Relaxed structures from a DFT study of an O vacancy in a stack of orthorhombic Hf0.5Zr0.5O2 between W(001) electrodes with 6.0 more O per nm²

They can include metastable forms and reference structures, such as a clean host or a free molecule. Learned potentials proposed many of the starting structures, and made any amorphous part.

A periodic cell (Hf30O135W78Zr30, net moment 1 μB), relaxed in r2SCAN:
273
Lattice="11.3919 0 0 0.3881 11.6729 0 0.3466 0.543 26.3883" pbc="T T T"
W 9.311 4.974 0.016
W 6.728 6.892 0.043
W 11.219 7.637 0.004
W 8.512 9.477 0.031
W 1.55 10.393 0.003
W 9.959 0.434 0.137
W 2.998 1.538 0.115
W 0.463 3.227 0.089
W 2.32 5.944 0.08
W 4.088 8.759 0.052
W 7.066 4.602 1.539
W 6.31 9.168 1.545
W 7.755 0.105 1.583
W 0.762 0.965 1.582
W 5.21 2.011 1.565
W 9.591 2.719 1.601
W 2.65 3.772 1.583
W 11.435 5.442 1.604
W 4.491 6.493 1.566
W 8.928 7.238 1.568
W 1.921 8.224 1.558
W 10.713 9.899 1.568
W 3.768 10.978 1.581
W 4.856 4.189 3.148
W 6.699 6.865 3.142
W 9.963 0.538 3.211
W 3.009 1.493 3.195
W 7.41 2.359 3.178
W 0.421 3.235 3.203
W 9.242 5.025 3.169
W 2.268 5.969 3.177
W 11.092 7.73 3.169
W 4.126 8.687 3.162
W 8.533 9.538 3.162
W 1.545 10.449 3.173
W 5.961 11.378 3.16
W 4.48 6.414 4.633
W 0.798 1.021 4.721
W 5.224 1.925 4.731
W 9.607 2.797 4.735
W 2.639 3.714 4.667
W 7.043 4.593 4.697
W 11.439 5.495 4.716
W 8.88 7.297 4.686
W 1.911 8.209 4.667
W 6.325 9.108 4.677
W 10.737 10.002 4.699
W 3.771 10.914 4.675
W 7.769 0.114 4.757
W 9.939 0.635 6.339
W 3.042 1.433 6.332
W 4.836 4.176 6.299
W 9.219 5.034 6.287
W 2.258 5.962 6.277
W 6.651 6.831 6.255
W 11.073 7.754 6.272
W 4.1 8.645 6.294
W 8.582 9.565 6.308
W 1.597 10.449 6.29
W 5.962 11.285 6.315
W 7.391 2.35 6.351
W 0.442 3.297 6.352
W 4.435 6.435 7.633
W 2.671 3.724 7.661
W 3.764 10.808 7.742
W 0.76 0.99 7.793
W 8.745 7.23 7.807
W 1.729 8.062 7.792
W 6.395 9.089 7.766
W 10.813 10.111 7.761
W 5.377 1.861 7.913
W 9.678 2.966 7.936
W 7.103 4.637 7.882
W 11.304 5.73 7.927
W 8.14 11.52 8.122
O 6.17 0.713 9.307
O 8.38 3.854 9.348
O 9.863 6.369 9.282
O 11.808 11.426 9.336
O 1.68 1.764 9.504
O 2.757 4.236 9.507
O 4.232 6.684 9.544
O 10.592 9.066 9.456
O 5.516 9.249 9.511
O 8.849 1.007 9.578
O 7.785 7.804 9.556
O 3.366 10.619 9.694
O 6.322 5.198 9.751
O 1.765 8.191 9.808
O 4.88 2.833 9.862
O 10.655 2.974 9.862
O 0.626 5.542 9.925
O 8.221 10.462 9.983
Zr 3.678 8.499 10.419
Zr 8.12 5.874 10.453
Zr 11.321 7.403 10.544
Zr 10.164 10.812 10.529
Zr 1.066 3.65 10.582
Zr 4.43 4.856 10.572
Zr 2.101 11.841 10.731
Zr 8.894 2.471 10.905
Zr 7.017 9.138 10.953
Zr 5.252 1.281 11.064
O 7.096 1.866 11.886
O 8.23 4.321 11.947
O 9.784 6.467 11.882
O 3.664 6.662 11.899
O 10.592 9.029 11.933
O 6.219 11.117 11.905
O 0.6 11.172 11.929
O 1.233 1.914 12.018
O 2.868 4.099 11.966
O 5.165 8.765 11.955
O 3.412 0.505 12.059
O 7.285 7.247 12.126
O 2.771 9.629 12.201
O 9.242 0.325 12.293
O 5.58 5.018 12.414
O 1.061 7.358 12.444
O 0.456 4.636 12.476
O 10.035 2.703 12.627
O 4.872 2.46 12.743
O 8.119 9.681 12.659
Hf 2.13 5.756 13.129
Hf 5.351 6.963 13.127
Hf 0.919 9.333 13.144
Hf 4.534 10.407 13.113
Hf 9.957 4.707 13.203
Hf 9.156 8.016 13.196
Hf 7.832 11.673 13.209
Hf 11.076 1.07 13.267
Hf 2.901 2.408 13.259
Hf 6.618 3.486 13.26
O 3.653 6.539 14.445
O 5.169 8.722 14.411
O 0.674 11.02 14.444
O 6.028 11.24 14.419
O 7.251 1.711 14.454
O 1.203 1.852 14.536
O 2.76 4.044 14.524
O 8.147 4.233 14.489
O 9.67 6.362 14.471
O 10.576 8.847 14.478
O 3.382 10.474 14.837
O 6.103 6.104 14.904
O 7.911 8.095 14.931
O 1.626 8.441 14.943
O 9.934 1.096 15.011
O 3.644 1.416 14.974
O 10.583 3.801 15.048
O 1.009 5.791 14.968
O 8.487 10.79 15.031
O 5.533 3.484 15.092
Zr 6.776 9.637 15.625
Zr 5.534 1.437 15.747
Zr 8.883 2.677 15.749
Zr 3.486 8.429 15.73
Zr 1.06 3.777 15.812
Zr 4.385 5.019 15.771
Zr 7.954 6.106 15.756
Zr 11.338 7.302 15.756
Zr 10.387 10.745 15.767
Zr 2.373 11.973 15.794
O 7.354 1.963 17.029
O 8.251 4.448 17.042
O 9.793 6.568 17.031
O 3.775 6.792 17.041
O 5.314 8.959 16.989
O 0.801 11.274 17.009
O 6.347 11.361 16.987
O 1.37 2.097 17.096
O 2.904 4.285 17.114
O 10.621 9.079 17.059
O 2.854 9.492 17.433
O 3.214 0.384 17.497
O 4.922 2.409 17.537
O 10.064 2.7 17.521
O 0.448 4.782 17.547
O 5.634 5.108 17.48
O 7.35 7.235 17.483
O 1.111 7.382 17.509
O 9.743 11.713 17.522
Hf 11.137 1.141 18.314
Hf 6.636 3.525 18.271
Hf 9.936 4.708 18.291
Hf 5.454 7.077 18.308
Hf 9.118 8.06 18.337
Hf 0.978 9.399 18.265
Hf 4.617 10.472 18.28
Hf 7.889 11.847 18.302
Hf 3.035 2.417 18.358
Hf 2.147 5.818 18.372
O 0.649 11.033 19.52
O 6.131 11.214 19.528
O 7.243 1.746 19.581
O 8.171 4.184 19.577
O 9.622 6.392 19.559
O 3.696 6.484 19.622
O 5.143 8.725 19.553
O 10.607 8.845 19.582
O 1.243 1.805 19.655
O 2.679 4.014 19.693
O 5.434 3.513 19.945
O 1.693 8.434 19.938
O 8.577 10.716 19.878
O 9.919 1.161 19.984
O 3.722 1.418 20.039
O 10.652 3.79 19.999
O 6.143 6.111 19.999
O 7.885 8.162 20.001
O 3.418 10.484 19.979
O 0.984 5.822 20.089
Zr 5.581 1.453 20.827
Zr 10.383 10.801 20.798
Zr 8.946 2.709 20.877
Zr 4.435 4.953 20.927
Zr 7.93 6.157 20.91
Zr 11.361 7.377 20.872
Zr 3.48 8.486 20.879
Zr 6.888 9.708 20.882
Zr 2.46 11.988 20.895
Zr 1.005 3.79 21.029
O 0.835 11.287 22.046
O 5.33 9.041 22.138
O 10.748 9.213 22.139
O 6.3 11.51 22.09
O 7.431 2.018 22.209
O 8.313 4.497 22.153
O 9.829 6.701 22.153
O 3.808 6.85 22.239
O 1.469 2.115 22.324
O 2.927 4.354 22.349
O 4.999 2.66 22.375
O 10.389 2.951 22.401
O 1.305 7.643 22.432
O 9.836 12.054 22.444
O 5.811 5.202 22.459
O 2.882 9.649 22.503
O 8.219 9.882 22.474
O 3.336 0.48 22.564
O 0.498 5.08 22.622
O 7.386 7.341 22.563
Hf 11.131 1.201 23.25
Hf 3.295 2.425 23.422
Hf 6.678 3.57 23.418
Hf 9.963 4.865 23.386
Hf 2.173 6.086 23.364
Hf 5.547 7.125 23.391
Hf 0.997 9.614 23.353
Hf 7.945 11.836 23.419
Hf 9.168 8.273 23.453
Hf 4.648 10.521 23.46
O 9.374 6.41 24.644
O 10.867 8.789 24.61
O 6.307 11.044 24.586
O 0.955 11.356 24.576
O 5.088 3.79 24.685
O 8.302 3.922 24.697
O 5.032 8.64 24.663
O 6.988 1.7 24.849
O 3.674 5.977 24.824
O 9.138 11.033 24.841
O 4.147 1.274 24.926
O 10.198 1.812 24.865
O 2.083 2.977 25.015
O 6.347 6.206 25.014
O 1.453 7.211 25.009
O 3.251 10.3 25.041
O 11.037 4.536 25.091
O 7.974 8.639 25.069
W 5.195 4.861 26.282
W 6.261 12.053 26.298
W 7.768 2.924 26.379

A periodic cell (Hf30O135W78Zr30), relaxed in r2SCAN:
273
Lattice="11.3919 0 0 0.3881 11.6729 0 0.3466 0.543 26.3883" pbc="T T T"
W 7.345 2.428 0.033
W 9.808 0.391 0.105
W 2.878 1.434 0.137
W 0.4 3.15 0.082
W 2.209 5.841 0.114
W 6.622 6.799 0.069
W 3.918 8.738 0.057
W 1.411 10.392 0.054
W 8.821 7.185 1.538
W 6.183 9.089 1.542
W 10.588 9.839 1.506
W 8.036 11.693 1.522
W 0.668 0.911 1.587
W 5.125 1.91 1.56
W 9.515 2.635 1.598
W 2.576 3.677 1.608
W 6.966 4.552 1.573
W 11.334 5.332 1.617
W 4.4 6.432 1.578
W 1.761 8.098 1.558
W 3.618 10.863 1.604
W 10.98 7.65 3.144
W 8.418 9.467 3.136
W 9.855 0.461 3.194
W 2.913 1.403 3.198
W 7.314 2.277 3.171
W 0.331 3.16 3.21
W 4.763 4.107 3.155
W 9.148 4.951 3.162
W 2.165 5.881 3.183
W 6.595 6.792 3.151
W 4.007 8.596 3.169
W 1.421 10.359 3.17
W 5.857 11.296 3.157
W 4.379 6.324 4.644
W 0.702 0.937 4.715
W 5.135 1.841 4.732
W 9.516 2.723 4.73
W 2.552 3.627 4.685
W 6.952 4.512 4.703
W 11.347 5.418 4.723
W 8.784 7.224 4.67
W 1.805 8.122 4.668
W 6.225 9.026 4.678
W 10.629 9.925 4.666
W 3.672 10.825 4.675
W 8.06 11.714 4.737
W 9.85 0.558 6.328
W 2.962 1.338 6.329
W 7.305 2.278 6.349
W 4.742 4.09 6.312
W 9.134 4.96 6.28
W 2.16 5.867 6.289
W 6.553 6.746 6.255
W 10.983 7.693 6.259
W 4.006 8.554 6.297
W 8.49 9.499 6.304
W 1.505 10.364 6.284
W 5.882 11.199 6.32
W 0.354 3.224 6.35
W 4.34 6.356 7.648
W 2.582 3.602 7.704
W 10.719 10.029 7.74
W 3.699 10.726 7.734
W 0.67 0.916 7.777
W 8.668 7.16 7.788
W 1.661 7.97 7.789
W 6.328 8.976 7.783
W 5.285 1.783 7.911
W 9.615 2.89 7.946
W 7.046 4.573 7.895
W 11.209 5.694 7.936
W 8.071 11.479 8.108
O 6.127 0.669 9.305
O 9.786 6.365 9.296
O 11.762 11.418 9.332
O 8.33 3.82 9.352
O 8.809 1.013 9.539
O 1.638 1.767 9.455
O 2.701 4.217 9.52
O 7.671 7.796 9.48
O 10.551 9.039 9.457
O 5.44 9.22 9.53
O 4.184 6.628 9.556
O 3.281 10.574 9.665
O 4.832 2.784 9.824
O 10.623 2.954 9.845
O 6.286 5.159 9.752
O 1.734 8.133 9.792
O 0.549 5.514 9.912
O 8.199 10.449 9.958
Zr 8.063 5.864 10.477
Zr 3.643 8.454 10.45
Zr 10.138 10.803 10.529
Zr 1.013 3.649 10.611
Zr 4.398 4.807 10.594
Zr 11.286 7.384 10.558
Zr 2.096 11.854 10.711
Zr 8.872 2.45 10.919
Zr 6.989 9.138 10.943
Zr 5.261 1.271 11.084
O 7.091 1.862 11.925
O 9.763 6.464 11.9
O 3.655 6.672 11.918
O 10.6 9.033 11.93
O 6.236 11.12 11.935
O 0.603 11.182 11.908
O 3.421 0.479 12.017
O 1.259 1.921 12.01
O 2.843 4.129 11.984
O 8.223 4.314 11.962
O 5.159 8.767 11.976
O 7.266 7.245 12.068
O 2.762 9.605 12.182
O 9.225 0.332 12.254
O 5.585 5.013 12.397
O 1.05 7.346 12.422
O 0.438 4.649 12.478
O 10.072 2.704 12.578
O 8.14 9.67 12.61
O 4.842 2.511 12.674
Hf 5.35 6.949 13.13
Hf 0.923 9.322 13.14
Hf 4.523 10.408 13.106
Hf 9.94 4.689 13.235
Hf 2.111 5.761 13.161
Hf 9.157 8.01 13.206
Hf 11.097 1.069 13.25
Hf 2.9 2.426 13.273
Hf 6.605 3.476 13.302
Hf 7.853 11.65 13.261
O 5.142 8.694 14.44
O 0.667 11.006 14.422
O 6.026 11.159 14.448
O 7.185 1.653 14.508
O 8.165 4.149 14.528
O 9.622 6.34 14.512
O 3.668 6.499 14.468
O 10.584 8.807 14.49
O 1.221 1.807 14.551
O 2.728 4.027 14.558
O 6.152 6.062 14.842
O 7.85 8.079 14.84
O 3.358 10.467 14.791
O 9.884 1.089 14.897
O 3.703 1.385 14.887
O 1.637 8.422 14.908
O 10.624 3.764 15.021
O 0.979 5.795 14.969
O 8.512 10.684 15.034
O 5.492 3.461 15.067
Zr 6.733 9.581 15.596
Zr 5.514 1.424 15.842
Zr 8.938 2.644 15.806
Zr 4.428 5.027 15.788
Zr 7.936 6.141 15.829
Zr 11.333 7.297 15.793
Zr 3.452 8.453 15.772
Zr 10.428 10.773 15.752
Zr 2.445 11.97 15.807
Zr 1.057 3.778 15.868
O 5.296 9.042 17.006
O 0.844 11.333 17.007
O 6.604 11.305 17.03
O 1.496 2.104 17.136
O 7.376 2.072 17.088
O 8.358 4.5 17.089
O 9.822 6.628 17.101
O 3.858 6.843 17.077
O 10.599 9.159 17.121
O 2.966 4.359 17.155
O 3.491 0.441 17.338
O 9.751 11.879 17.345
O 5.842 5.234 17.359
O 7.396 7.557 17.379
O 2.855 9.616 17.386
O 4.964 2.547 17.498
O 10.212 2.744 17.48
O 0.5 4.853 17.55
O 1.2 7.438 17.458
Hf 6.702 3.621 18.318
Hf 10.007 4.739 18.342
Hf 5.524 7.138 18.342
Hf 1.01 9.428 18.295
Hf 4.696 10.538 18.315
Hf 11.2 1.141 18.364
Hf 3.122 2.473 18.399
Hf 2.217 5.89 18.397
Hf 8.024 11.982 18.383
Hf 9.193 8.082 18.526
O 8.741 10.374 19.393
O 11.895 10.992 19.491
O 8.266 4.122 19.631
O 3.81 6.433 19.634
O 9.574 6.36 19.611
O 5.151 8.751 19.607
O 6.217 11.226 19.574
O 1.308 1.727 19.721
O 7.23 1.8 19.673
O 2.69 4.011 19.726
O 10.765 8.685 19.672
O 9.727 1.113 19.824
O 5.386 3.541 19.856
O 6.27 6.007 19.878
O 1.865 8.416 19.894
O 3.395 10.559 19.884
O 3.843 1.397 19.971
O 10.769 3.725 19.992
O 7.774 8.099 19.974
O 1.018 5.855 20.065
Zr 10.302 10.775 20.833
Zr 9.041 2.708 20.938
Zr 6.973 9.773 20.909
Zr 5.636 1.501 20.973
Zr 4.578 4.97 20.958
Zr 7.945 6.223 20.991
Zr 3.534 8.645 20.965
Zr 1.096 3.825 21.059
Zr 11.594 7.415 21.056
Zr 2.694 12.048 21.058
O 8.703 9.808 21.973
O 6.97 11.665 21.986
O 11.076 9.329 22.141
O 0.866 11.525 22.068
O 8.526 4.646 22.233
O 9.934 6.926 22.192
O 5.418 9.326 22.217
O 9.488 0.596 22.305
O 7.532 2.325 22.305
O 5.092 2.981 22.278
O 4.045 6.977 22.272
O 3.893 0.675 22.425
O 1.703 2.165 22.387
O 10.612 3.086 22.418
O 2.999 4.478 22.379
O 6.065 5.402 22.377
O 2.972 10.131 22.356
O 0.612 5.373 22.534
O 7.507 7.58 22.547
O 1.717 7.889 22.458
Hf 11.159 1.331 23.292
Hf 10.149 5.085 23.361
Hf 2.363 6.19 23.375
Hf 5.734 7.315 23.394
Hf 1.186 9.862 23.387
Hf 3.504 2.559 23.486
Hf 6.787 3.796 23.525
Hf 9.301 8.54 23.499
Hf 8.181 12.145 23.632
Hf 4.638 10.659 23.752
O 9.127 10.525 24.498
O 6.484 11.167 24.473
O 4.953 3.766 24.603
O 11.161 8.828 24.571
O 9.665 1.467 24.703
O 9.662 6.54 24.701
O 4.984 8.703 24.665
O 0.894 11.558 24.659
O 6.965 1.985 24.766
O 4.058 1.048 24.924
O 8.375 4.193 24.877
O 3.669 5.924 24.922
O 2.94 10.114 24.944
O 2.094 2.895 25.032
O 11.045 4.324 25.016
O 6.306 6.141 24.968
O 1.337 6.912 25.015
O 7.857 8.485 25.033
W 5.105 4.81 26.284
W 11.43 8.014 26.344
W 5.994 11.853 26.308
W 9.525 5.413 26.357
W 8.669 9.903 26.357

A periodic cell (Hf30O135W78Zr30, net moment 1 μB), relaxed in HSE06:
273
Lattice="11.3919 0 0 0.3881 11.6729 0 0.3466 0.543 26.3883" pbc="T T T"
W 9.312 4.987 0.019
W 8.522 9.484 0.028
W 3.002 1.574 0.118
W 0.466 3.253 0.093
W 2.309 5.962 0.085
W 6.73 6.914 0.055
W 4.105 8.787 0.053
W 9.986 0.458 0.153
W 7.067 4.618 1.544
W 6.316 9.187 1.545
W 7.767 0.125 1.585
W 0.768 0.991 1.59
W 5.215 2.026 1.567
W 9.593 2.747 1.604
W 2.651 3.791 1.588
W 11.438 5.473 1.604
W 4.488 6.514 1.566
W 8.928 7.253 1.573
W 1.935 8.246 1.569
W 10.714 9.92 1.58
W 3.768 11 1.582
W 9.969 0.561 3.22
W 3.014 1.514 3.206
W 7.414 2.381 3.179
W 0.426 3.258 3.211
W 4.858 4.208 3.161
W 9.246 5.047 3.176
W 2.272 5.989 3.187
W 6.702 6.886 3.151
W 11.095 7.749 3.173
W 4.132 8.709 3.17
W 8.539 9.561 3.167
W 1.55 10.472 3.178
W 5.964 11.398 3.163
W 4.482 6.436 4.635
W 0.8 1.042 4.725
W 5.227 1.946 4.729
W 9.61 2.816 4.73
W 2.64 3.734 4.666
W 7.046 4.615 4.699
W 11.439 5.516 4.716
W 8.88 7.318 4.683
W 1.911 8.229 4.675
W 6.328 9.127 4.675
W 10.736 10.02 4.699
W 3.773 10.938 4.673
W 7.775 0.131 4.755
W 9.939 0.649 6.347
W 3.036 1.452 6.336
W 7.394 2.374 6.343
W 4.832 4.2 6.307
W 9.22 5.056 6.292
W 2.265 5.988 6.281
W 6.653 6.852 6.263
W 11.063 7.776 6.265
W 4.103 8.668 6.298
W 8.586 9.585 6.307
W 1.594 10.473 6.294
W 5.966 11.309 6.314
W 0.443 3.318 6.356
W 4.437 6.457 7.636
W 2.663 3.745 7.66
W 3.77 10.83 7.738
W 0.749 1.001 7.809
W 8.74 7.24 7.816
W 1.685 8.041 7.822
W 6.409 9.144 7.779
W 10.823 10.122 7.773
W 5.414 1.845 7.924
W 9.661 2.983 7.925
W 7.098 4.668 7.887
W 11.319 5.78 7.948
W 8.162 11.521 8.141
O 6.197 0.731 9.319
O 8.392 3.868 9.338
O 9.877 6.393 9.279
O 11.808 11.438 9.332
O 1.661 1.744 9.513
O 2.751 4.216 9.511
O 4.251 6.677 9.549
O 10.625 9.085 9.47
O 5.538 9.258 9.511
O 8.851 0.993 9.614
O 7.804 7.804 9.577
O 3.352 10.609 9.671
O 10.647 2.98 9.834
O 6.335 5.198 9.753
O 1.777 8.178 9.821
O 4.885 2.823 9.879
O 0.623 5.538 9.928
O 8.231 10.45 9.989
Zr 8.129 5.88 10.446
Zr 3.691 8.489 10.404
Zr 11.327 7.405 10.549
Zr 10.166 10.816 10.526
Zr 1.057 3.643 10.574
Zr 4.435 4.839 10.557
Zr 2.11 11.833 10.737
Zr 8.891 2.485 10.89
Zr 7.028 9.135 10.96
Zr 5.274 1.283 11.076
O 7.11 1.871 11.896
O 8.24 4.323 11.941
O 9.785 6.468 11.88
O 3.671 6.654 11.895
O 5.169 8.76 11.94
O 10.6 9.021 11.938
O 6.228 11.119 11.914
O 0.61 11.171 11.921
O 3.427 0.501 12.033
O 1.243 1.905 12.015
O 2.869 4.095 11.959
O 7.286 7.247 12.119
O 2.779 9.63 12.184
O 9.251 0.3 12.308
O 5.58 5.006 12.395
O 1.066 7.353 12.436
O 0.459 4.627 12.458
O 10.044 2.696 12.589
O 4.878 2.449 12.741
O 8.118 9.67 12.656
Hf 2.132 5.747 13.124
Hf 5.353 6.949 13.12
Hf 0.925 9.324 13.145
Hf 4.538 10.397 13.111
Hf 9.963 4.694 13.201
Hf 9.158 8.009 13.2
Hf 7.844 11.663 13.223
Hf 11.073 1.063 13.265
Hf 2.906 2.404 13.257
Hf 6.616 3.485 13.268
O 3.663 6.518 14.445
O 5.159 8.713 14.406
O 0.657 11.011 14.44
O 6.036 11.217 14.425
O 7.235 1.702 14.465
O 1.214 1.832 14.533
O 2.747 4.035 14.524
O 8.159 4.209 14.491
O 9.657 6.35 14.471
O 10.587 8.826 14.484
O 3.368 10.463 14.828
O 6.113 6.072 14.89
O 7.896 8.082 14.932
O 1.635 8.416 14.938
O 9.918 1.085 15.003
O 3.651 1.393 14.966
O 10.59 3.767 15.034
O 0.99 5.776 14.958
O 8.492 10.763 15.035
O 5.516 3.472 15.091
Zr 6.773 9.629 15.623
Zr 3.486 8.422 15.729
Zr 5.531 1.432 15.752
Zr 8.885 2.666 15.756
Zr 1.058 3.77 15.81
Zr 4.385 5.012 15.774
Zr 7.955 6.099 15.754
Zr 11.341 7.29 15.756
Zr 10.389 10.738 15.77
Zr 2.377 11.967 15.791
O 7.351 1.959 17.031
O 8.252 4.439 17.038
O 9.792 6.562 17.026
O 3.782 6.784 17.034
O 5.313 8.955 16.979
O 0.801 11.268 16.998
O 6.349 11.354 16.982
O 1.371 2.089 17.088
O 2.899 4.28 17.108
O 10.625 9.071 17.055
O 2.854 9.48 17.422
O 3.21 0.374 17.488
O 4.919 2.399 17.533
O 10.062 2.692 17.512
O 0.444 4.771 17.536
O 5.628 5.097 17.474
O 7.349 7.216 17.475
O 1.11 7.37 17.497
O 9.741 11.706 17.511
Hf 11.131 1.127 18.313
Hf 6.63 3.514 18.277
Hf 9.933 4.694 18.294
Hf 5.456 7.062 18.309
Hf 9.114 8.045 18.337
Hf 0.977 9.383 18.265
Hf 4.611 10.46 18.279
Hf 7.886 11.836 18.304
Hf 3.03 2.402 18.359
Hf 2.139 5.806 18.374
O 5.122 8.716 19.545
O 0.622 11.018 19.507
O 6.134 11.196 19.522
O 7.221 1.736 19.582
O 1.252 1.776 19.646
O 8.178 4.158 19.574
O 9.6 6.379 19.56
O 3.699 6.465 19.623
O 10.609 8.821 19.581
O 2.661 4.007 19.69
O 1.693 8.41 19.935
O 8.578 10.7 19.88
O 9.904 1.149 19.981
O 3.724 1.4 20.042
O 5.418 3.503 19.953
O 10.655 3.764 19.998
O 6.148 6.088 19.995
O 7.866 8.149 19.996
O 3.4 10.473 19.979
O 0.961 5.811 20.084
Zr 5.575 1.452 20.834
Zr 10.382 10.789 20.799
Zr 8.946 2.697 20.877
Zr 4.436 4.952 20.927
Zr 7.927 6.154 20.913
Zr 11.356 7.37 20.879
Zr 3.473 8.48 20.879
Zr 6.888 9.704 20.873
Zr 2.459 11.98 20.898
Zr 1 3.793 21.025
O 0.83 11.274 22.026
O 8.306 4.488 22.143
O 5.327 9.023 22.121
O 10.74 9.201 22.132
O 6.285 11.495 22.073
O 7.424 2.002 22.2
O 9.823 6.688 22.151
O 3.798 6.843 22.24
O 1.451 2.108 22.312
O 2.924 4.348 22.338
O 4.994 2.644 22.393
O 10.365 2.935 22.404
O 1.29 7.622 22.427
O 9.83 12.03 22.441
O 5.8 5.201 22.455
O 2.878 9.627 22.501
O 8.196 9.869 22.468
O 3.315 0.473 22.569
O 0.497 5.058 22.62
O 7.382 7.322 22.56
Hf 11.123 1.177 23.243
Hf 3.27 2.417 23.416
Hf 6.68 3.567 23.409
Hf 9.957 4.849 23.393
Hf 2.169 6.08 23.371
Hf 5.542 7.124 23.396
Hf 0.988 9.597 23.37
Hf 4.637 10.497 23.446
Hf 7.925 11.819 23.412
Hf 9.155 8.262 23.458
O 0.958 11.343 24.547
O 9.369 6.399 24.65
O 10.845 8.792 24.606
O 6.268 11.077 24.58
O 5.161 3.828 24.717
O 8.304 3.905 24.691
O 5.015 8.658 24.654
O 3.654 5.968 24.839
O 9.097 11.009 24.831
O 4.141 1.329 24.939
O 6.992 1.692 24.866
O 10.221 1.795 24.877
O 2.093 3.005 25.021
O 6.334 6.242 25.035
O 1.483 7.27 25.006
O 3.259 10.323 25.047
O 11.04 4.557 25.099
O 7.968 8.634 25.076
W 5.203 4.885 26.301
W 6.274 12.078 26.291
W 7.773 2.925 26.376
W 11.606 8.25 26.381
W 1.893 10.89 26.378
